Relaxed structures: Fm-3m Au(100) on R-3m NaHoS2(10-14)

4 cells of Au(100) on 1 of NaHoS2(10-14), with [001] along [1-210]; the film is strained by −3.1% and −4.4% in the plane and +5.6% along its normal. The learned potential PET-MAD placed the film on the substrate, for up to three pairs of terminations. DFT then relaxed up to 6 Å on each side of the interface, with the rest of the substrate held and the rest of the film rigid, and the same atoms of each slab alone.

The interface (24 Au, 7 Ho, 7 Na and 14 S atoms), relaxed in r2SCAN+rVV10:
52
Lattice="3.9324 0 0 0 7.9703 0 0 0 44.8" pbc="T T F"
S 1.969 6.377 7.065
Na 0.003 4.295 7.192
S 1.967 2.114 7.272
Ho 0.002 0.184 7.356
S 0 0.345 10.001
Ho 1.966 2.267 10.003
Na 1.965 6.213 9.992
S 3.931 4.143 10.093
Na 0 0.209 12.842
S 1.966 2.31 12.767
Ho 0 4.194 12.842
S 1.966 6.079 12.917
Na 1.966 2.15 15.641
S 0 4.25 15.566
Ho 1.966 6.135 15.641
S 0 0.049 15.716
Ho 0 0.105 18.44
Na 0 4.09 18.44
S 1.966 6.191 18.365
S 1.966 1.989 18.515
S 0.017 0.144 21.153
Ho 1.984 2.025 21.244
Na 1.986 6.01 21.235
S 0.021 3.908 21.343
S 1.996 2.067 23.952
Na 0.016 7.936 24.001
Ho 0.022 3.981 24.053
S 2 5.825 24.11
Au 2.227 1.519 26.736
Au 2.229 5.52 26.654
Au 0.26 3.487 26.915
Au 0.263 7.53 26.92
Au 0.262 1.529 29.044
Au 2.226 3.534 29.041
Au 0.257 5.506 28.968
Au 2.229 7.492 29.013
Au 2.233 1.516 31.225
Au 2.231 5.513 31.215
Au 0.267 3.522 31.261
Au 0.268 7.492 31.251
Au 0.268 1.52 33.44
Au 2.235 3.512 33.44
Au 0.268 5.505 33.44
Au 2.235 7.497 33.44
Au 2.229 1.513 35.625
Au 0.263 3.506 35.625
Au 2.229 5.498 35.625
Au 0.263 7.491 35.625
Au 0.264 1.514 37.813
Au 2.23 3.506 37.813
Au 0.264 5.499 37.813
Au 2.23 7.491 37.813

The slab of R-3m NaHoS2(10-14) alone (7 Ho, 7 Na and 14 S atoms), relaxed in r2SCAN+rVV10:
28
Lattice="3.9324 0 0 0 7.9703 0 0 0 30.24" pbc="T T F"
S 1.969 6.377 6.547
Na 0.003 4.295 6.674
Ho 0.002 0.184 6.838
S 1.967 2.114 6.754
S 0 0.345 9.484
Ho 1.966 2.267 9.485
Na 1.965 6.213 9.475
S 3.931 4.143 9.576
S 1.966 2.31 12.249
Na 0 0.209 12.324
Ho 0 4.194 12.324
S 1.966 6.079 12.399
S 0 4.25 15.048
Na 1.966 2.15 15.123
Ho 1.966 6.135 15.123
S 0 0.049 15.198
S 1.966 6.191 17.847
Ho 0 0.105 17.922
Na 0 4.09 17.922
S 1.966 1.989 17.997
S 0.001 0.166 20.654
Ho 1.967 2.025 20.745
S 0.001 3.937 20.753
Na 1.967 6.055 20.762
Ho 0.001 4.093 23.366
S 1.967 2.18 23.466
Na 0.002 7.951 23.563
S 1.967 5.852 23.663

The strained slab of Fm-3m Au(100) alone (24 Au atoms), relaxed in r2SCAN+rVV10:
24
Lattice="3.9324 0 0 0 7.9703 0 0 0 24" pbc="T T F"
Au 2.255 1.494 6.524
Au 0.288 3.487 6.524
Au 2.255 5.479 6.524
Au 0.288 7.472 6.524
Au 0.287 1.496 8.684
Au 2.253 3.489 8.684
Au 0.287 5.481 8.682
Au 2.253 7.474 8.684
Au 2.251 1.499 10.896
Au 0.285 3.492 10.895
Au 2.252 5.484 10.895
Au 0.285 7.476 10.894
Au 0.285 1.5 13.082
Au 2.251 3.493 13.082
Au 0.285 5.485 13.082
Au 2.251 7.478 13.082
Au 2.246 1.494 15.267
Au 0.28 3.486 15.267
Au 2.246 5.479 15.267
Au 0.28 7.471 15.267
Au 0.28 1.494 17.455
Au 2.247 3.487 17.455
Au 0.28 5.479 17.455
Au 2.247 7.472 17.455
